Relaxed surfaces of FeNi4Co4 (P-3m1)

Miller indices refer to the conventional cell with roughly a = 2.5 Å, c = 18.2 Å. A slab's termination, or an adsorbate's site, needn't be the most stable one. Unless it was free, the lattice is the bulk crystal's, which may come from another functional.

A (0001) slab (4 Co, 1 Fe and 4 Ni atoms, net moment 13.1 μB), relaxed in r2SCAN with the first 3 atoms held:
9
Lattice="2.4746 0 0 -1.2373 2.1431 0 0 0 30.3656" pbc="T T F"
Co 1.237 0.714 13.133
Co 0 0 15.147
Ni 0 1.429 17.161
Ni 1.237 0.714 7.09
Co 0 0 9.076
Co 0 1.429 11.104
Ni 1.237 0.714 19.195
Fe 0 0 21.25
Ni 0 1.429 23.26

A (01-13) slab (24 Co, 6 Fe and 24 Ni atoms, net moment 79.2 μB), relaxed in r2SCAN:
54
Lattice="2.4746 0 0 -1.2373 19.3592 0 0 0 24.265" pbc="T T F"
Fe 1.236 19.331 6.957
Ni 1.236 2.178 7.123
Co -0.001 8.612 7.145
Co 1.237 10.747 7.133
Co -0.001 12.914 7.143
Ni 1.236 15.049 7.131
Ni -0.001 17.19 7.13
Ni -0.001 4.335 7.153
Co 1.236 6.456 7.157
Fe 1.237 0.688 9.014
Ni -0.001 2.869 9.121
Ni 1.237 5.035 9.126
Co -0.001 7.183 9.086
Co 1.237 9.328 9.089
Co 0 11.469 9.075
Co 1.237 13.609 9.087
Ni 0 15.741 9.115
Ni 1.237 17.905 9.086
Fe 0 1.415 11.108
Ni 1.237 3.591 11.147
Ni 0 5.749 11.135
Co 1.237 7.884 11.142
Co 0 10.024 11.127
Co 1.237 12.171 11.131
Co 0 14.321 11.133
Ni 1.237 16.455 11.116
Ni 0 18.614 11.098
Ni 1.237 6.463 13.149
Co 0 8.597 13.132
Co 1.237 10.747 13.134
Co 0 12.894 13.138
Co 1.237 15.034 13.123
Ni 0 17.169 13.13
Ni 1.237 19.327 13.118
Fe 1.237 2.143 13.157
Ni 0 4.303 13.166
Ni 1.238 0.689 15.144
Ni 1.238 17.883 15.139
Ni 1.238 5.013 15.179
Ni 0 7.177 15.15
Co 1.238 9.309 15.178
Co 0 11.448 15.19
Co 1.238 13.59 15.176
Co 0.001 15.734 15.179
Fe 0.001 2.87 15.25
Ni 0.001 1.38 17.142
Ni 0.001 5.728 17.135
Ni 1.238 7.869 17.134
Co 0.001 10.004 17.122
Co 1.238 12.171 17.132
Co 0.001 14.306 17.12
Co 1.238 16.462 17.108
Ni 0.001 18.583 17.112
Fe 1.238 3.587 17.308

A (01-12) slab (20 Co, 5 Fe and 20 Ni atoms, net moment 66.2 μB), relaxed in r2SCAN with the first 17 atoms held:
45
Lattice="2.4746 0 0 0 18.7567 0 0 0 24.3414" pbc="T T F"
Co 0 8.552 10.311
Co 1.237 10.695 10.542
Co 0 12.819 10.777
Ni 1.237 14.943 11.012
Ni 0 17.088 11.243
Fe 1.237 0.49 11.47
Ni 0 2.648 11.697
Ni 1.237 4.793 11.927
Co 0 6.917 12.162
Co 1.237 9.041 12.398
Co 0 11.185 12.628
Co 1.237 13.309 12.864
Ni 0 15.433 13.099
Ni 1.237 17.577 13.329
Fe 0 0.979 13.556
Ni 1.237 3.138 13.783
Ni 0 5.283 14.014
Ni 0 16.203 7.178
Fe 1.237 18.286 7.212
Ni 0 1.679 7.577
Ni 1.237 3.82 7.82
Co 0 5.927 8.054
Co 1.237 8.071 8.289
Co 0 10.189 8.524
Co 1.237 12.336 8.764
Ni 0 14.434 8.915
Ni 1.237 16.584 9.173
Fe 0 18.742 9.33
Ni 1.237 2.142 9.622
Ni 0 4.296 9.851
Co 1.237 6.432 10.055
Co 1.237 7.399 14.261
Co 0 9.523 14.507
Co 1.237 11.647 14.73
Co 0 13.776 14.953
Ni 1.237 15.949 15.158
Ni 0 18.106 15.413
Fe 1.237 1.493 15.718
Ni 0 3.628 15.815
Ni 1.237 5.754 16.059
Co 0 7.872 16.272
Co 1.237 10.021 16.52
Co 0 12.139 16.74
Co 1.237 14.285 16.944
Ni 0 16.331 17.153
